Relaxed structures: Im-3m W(100) on C2/c BiVO4(010)

5 cells of W(100) on 2 of BiVO4(010), with [012] along [100]; the film is strained by +2.5% and +2.3% in the plane and −1.6% along its normal. The learned potential PET-MAD placed the film on the substrate, for up to three pairs of terminations. DFT then relaxed up to 6 Å on each side of the interface, with the rest of the substrate held and the rest of the film rigid, and the same atoms of each slab alone.

The interface (Bi16O64V16W40), relaxed in r2SCAN+rVV10:
136
Lattice="-5.1087 5.1177 0 -5.112 -5.1177 0 0 0 48" pbc="T T F"
O -4.595 -1.139 6.69
O -8.204 1.145 6.685
O -3.094 1.145 6.685
O -4.593 3.979 6.69
V -8.945 0.001 7.627
V -3.835 0.001 7.627
Bi -6.381 -2.555 7.661
Bi -6.38 2.562 7.661
O -5.147 -4.286 8.533
O -7.616 -0.827 8.514
O -2.506 -0.827 8.514
O -5.145 0.831 8.533
O -5.132 -1.796 9.466
O -7.636 1.801 9.473
O -2.525 1.801 9.473
O -5.131 3.321 9.466
V -3.833 -2.56 10.368
Bi -6.386 -0.001 10.37
Bi -1.275 -0.001 10.37
V -3.831 2.557 10.368
O -4.519 -3.791 11.314
O -8.263 -1.323 11.308
O -3.153 -1.323 11.308
O -4.517 1.327 11.314
O -5.676 -1.288 12.416
O -7.1 1.288 12.416
O -1.99 1.288 12.416
O -5.674 3.829 12.416
V -6.389 -2.559 13.338
Bi -8.943 0 13.333
Bi -3.833 0 13.333
V -6.387 2.559 13.338
O -5.112 -3.282 14.254
O -7.666 -1.835 14.254
O -2.555 -1.835 14.254
O -5.11 1.835 14.254
O -5.111 -0.724 15.293
O -7.665 0.723 15.293
O -2.555 0.723 15.293
O -5.109 4.394 15.293
Bi -3.834 -2.559 16.214
V -6.388 0 16.209
V -1.278 0 16.209
Bi -3.832 2.559 16.214
O -5.676 -3.847 17.131
O -7.101 -1.271 17.131
O -1.991 -1.271 17.131
O -5.675 1.271 17.131
O -4.546 -1.271 18.198
O -8.23 1.271 18.198
O -3.12 1.271 18.198
O -4.544 3.847 18.198
Bi -6.389 -2.559 19.115
V -8.943 0 19.12
V -3.833 0 19.12
Bi -6.387 2.559 19.115
O -5.112 -4.394 20.036
O -7.666 -0.724 20.036
O -2.556 -0.723 20.036
O -5.11 0.723 20.036
O -5.111 -1.835 21.075
O -7.665 1.835 21.075
O -2.555 1.835 21.075
O -5.109 3.282 21.075
V -3.834 -2.559 21.991
Bi -6.388 0 21.996
Bi -1.278 0 21.996
V -3.832 2.559 21.991
O -4.547 -3.829 22.913
O -8.231 -1.288 22.913
O -3.12 -1.288 22.913
O -4.545 1.288 22.913
O -5.713 3.779 23.831
O -7.159 1.189 23.908
O -5.599 -1.385 24.134
O -1.981 1.371 24.168
Bi -8.975 -0.037 24.829
V -6.448 2.541 24.761
V -6.353 -2.512 25.115
Bi -3.802 0.196 25.053
O -2.615 -1.782 25.668
O -5.206 1.935 25.703
O -7.541 -1.591 26.014
O -5.192 -3.253 26.209
O -7.859 0.81 26.579
O -2.507 0.798 26.892
O -5.277 4.401 26.878
O -5.201 -0.517 27.064
V -6.821 -0.425 27.484
Bi -3.382 -2.55 27.638
V -1.047 0.399 27.681
O -5.001 -3.762 28.831
O -7.035 -1.556 28.798
O -7.005 1.012 28.762
Bi -4.327 1.934 28.937
O -1.781 -0.582 29.101
W -7.453 -2.019 30.628
W -3.258 -0.116 30.633
W -6.474 0.883 30.627
W -5.618 3.967 30.615
W -4.584 -3.276 30.675
W -2.388 -2.229 32.101
W -5.409 -1.16 32.097
W -8.528 -0.131 32.106
W -4.409 1.907 32.096
W -1.369 0.923 32.157
W -4.431 -3.202 33.741
W -7.502 -2.161 33.712
W -3.411 -0.127 33.71
W -6.465 0.889 33.715
W -5.454 3.946 33.697
W -2.383 -2.18 35.229
W -5.445 -1.142 35.238
W -8.519 -0.13 35.231
W -1.364 0.896 35.234
W -4.421 1.917 35.235
W -4.43 -3.203 36.821
W -7.496 -2.18 36.821
W -3.407 -0.133 36.821
W -6.473 0.891 36.821
W -5.45 3.961 36.821
W -2.385 -2.179 38.329
W -5.451 -1.155 38.329
W -8.517 -0.132 38.329
W -1.362 0.892 38.329
W -4.428 1.915 38.329
W -4.428 -3.201 39.969
W -7.494 -2.178 39.969
W -3.405 -0.131 39.969
W -6.471 0.893 39.969
W -5.448 3.963 39.969
W -2.378 -2.179 41.302
W -5.444 -1.155 41.302
W -8.51 -0.132 41.302
W -1.355 0.892 41.302
W -4.421 1.915 41.302

The strained slab of Im-3m W(100) alone (W40), relaxed in r2SCAN+rVV10:
40
Lattice="-5.1087 5.1177 0 -5.112 -5.1177 0 0 0 24" pbc="T T F"
W -4.468 -3.166 6.722
W -7.534 -2.143 6.722
W -3.445 -0.096 6.722
W -6.511 0.928 6.722
W -5.488 3.998 6.722
W -2.426 -2.142 8.045
W -5.492 -1.118 8.045
W -8.558 -0.095 8.045
W -1.403 0.929 8.045
W -4.469 1.952 8.045
W -4.471 -3.166 9.69
W -7.537 -2.142 9.69
W -3.448 -0.095 9.69
W -6.514 0.928 9.69
W -5.491 3.999 9.69
W -2.427 -2.142 11.191
W -5.492 -1.119 11.191
W -8.558 -0.095 11.191
W -1.403 0.928 11.191
W -4.47 1.952 11.191
W -4.471 -3.166 12.791
W -7.537 -2.142 12.791
W -3.448 -0.095 12.791
W -6.514 0.928 12.791
W -5.491 3.999 12.791
W -2.426 -2.141 14.299
W -5.492 -1.118 14.299
W -8.558 -0.094 14.299
W -1.403 0.93 14.299
W -4.469 1.953 14.299
W -4.469 -3.164 15.939
W -7.535 -2.14 15.939
W -3.446 -0.093 15.939
W -6.512 0.93 15.939
W -5.489 4.001 15.939
W -2.419 -2.141 17.271
W -5.485 -1.118 17.271
W -8.551 -0.094 17.271
W -1.396 0.929 17.271
W -4.462 1.953 17.271

The interface (Bi16O64V16W40), relaxed in r2SCAN+rVV10:
136
Lattice="-5.1087 5.1177 0 -5.112 -5.1177 0 0 0 48" pbc="T T F"
O -4.989 -1.79 6.706
O -7.814 1.825 6.677
O -2.704 1.825 6.677
O -4.987 3.327 6.706
V -3.837 -2.558 7.632
V -3.836 2.559 7.632
Bi -6.379 -0.02 7.664
Bi -1.269 -0.02 7.664
O -4.661 -3.889 8.518
O -8.112 -1.245 8.53
O -3.001 -1.245 8.53
O -4.659 1.229 8.518
O -5.63 -1.258 9.476
O -7.146 1.259 9.475
O -2.035 1.259 9.475
O -5.629 3.86 9.476
V -6.392 -2.56 10.374
Bi -8.941 0.001 10.378
Bi -3.83 0.001 10.378
V -6.391 2.558 10.374
O -5.154 -3.247 11.315
O -7.625 -1.872 11.32
O -2.515 -1.872 11.32
O -5.153 1.871 11.315
O -5.111 -0.724 12.406
O -7.665 0.723 12.406
O -2.555 0.723 12.406
O -5.109 4.394 12.406
Bi -3.834 -2.559 13.328
V -6.388 0 13.322
V -1.278 0 13.322
Bi -3.832 2.559 13.328
O -5.676 -3.847 14.244
O -7.101 -1.271 14.244
O -1.991 -1.271 14.244
O -5.675 1.271 14.244
O -4.546 -1.271 15.312
O -8.23 1.271 15.312
O -3.12 1.271 15.312
O -4.544 3.847 15.312
Bi -6.389 -2.559 16.229
V -8.943 0 16.234
V -3.833 0 16.234
Bi -6.387 2.559 16.229
O -5.112 -4.394 17.15
O -7.666 -0.724 17.15
O -2.556 -0.723 17.15
O -5.11 0.723 17.15
O -5.111 -1.835 18.189
O -7.665 1.835 18.189
O -2.555 1.835 18.189
O -5.109 3.282 18.189
V -3.834 -2.559 19.105
Bi -6.388 0 19.11
Bi -1.278 0 19.11
V -3.832 2.559 19.105
O -4.547 -3.829 20.026
O -8.231 -1.288 20.026
O -3.12 -1.288 20.026
O -4.545 1.288 20.026
O -5.676 -1.288 21.094
O -7.1 1.288 21.094
O -1.99 1.288 21.094
O -5.674 3.829 21.094
V -6.389 -2.559 22.016
Bi -8.943 0 22.011
Bi -3.833 0 22.011
V -6.387 2.559 22.016
O -5.112 -3.282 22.932
O -7.666 -1.835 22.932
O -2.555 -1.835 22.932
O -5.11 1.835 22.932
O -5.163 4.436 23.834
O -2.644 0.776 23.91
O -5.21 -0.791 24.132
O -7.578 0.708 24.167
V -1.295 0.057 24.763
Bi -3.869 2.591 24.836
Bi -3.644 -2.592 25.051
V -6.343 -0.04 25.113
O -5.615 -3.789 25.674
O -1.903 -1.181 25.705
O -5.428 1.142 26.022
O -7.082 -1.205 26.199
O -3.026 1.469 26.588
O -8.15 1.221 26.899
O -4.551 4.001 26.885
O -4.348 -1.19 27.074
V -4.26 0.43 27.491
Bi -6.382 -3.019 27.649
V -8.551 -0.235 27.69
O -7.588 -1.393 28.834
O -5.388 0.646 28.808
O -2.817 0.614 28.769
Bi -7.022 3.046 28.942
O -9.537 0.497 29.107
W -3.961 -3.14 30.641
W -2.959 0.083 30.633
W -5.858 1.061 30.636
W -4.989 4.346 30.622
W -7.112 -1.814 30.682
W -6.07 -4.011 32.109
W -5.002 -0.987 32.104
W -3.973 2.137 32.113
W -7.048 3.131 32.103
W -8.031 0.086 32.163
W -3.97 -2.986 33.717
W -7.041 -1.966 33.748
W -2.954 0.072 33.722
W -6 1.109 33.72
W -5.011 4.178 33.704
W -6.022 -4.016 35.236
W -4.983 -0.949 35.245
W -8.059 0.082 35.241
W -3.972 2.129 35.239
W -7.038 3.144 35.242
W -3.976 -2.991 36.828
W -7.042 -1.968 36.828
W -2.953 0.079 36.828
W -6.019 1.103 36.828
W -4.996 4.174 36.828
W -6.02 -4.014 38.337
W -4.997 -0.943 38.337
W -8.063 0.08 38.337
W -3.974 2.128 38.337
W -7.04 3.151 38.337
W -3.974 -2.989 39.976
W -7.04 -1.966 39.976
W -2.951 0.081 39.976
W -6.017 1.105 39.976
W -4.994 4.175 39.976
W -6.013 -4.014 41.309
W -4.99 -0.943 41.309
W -8.056 0.08 41.309
W -3.967 2.127 41.309
W -7.033 3.151 41.309
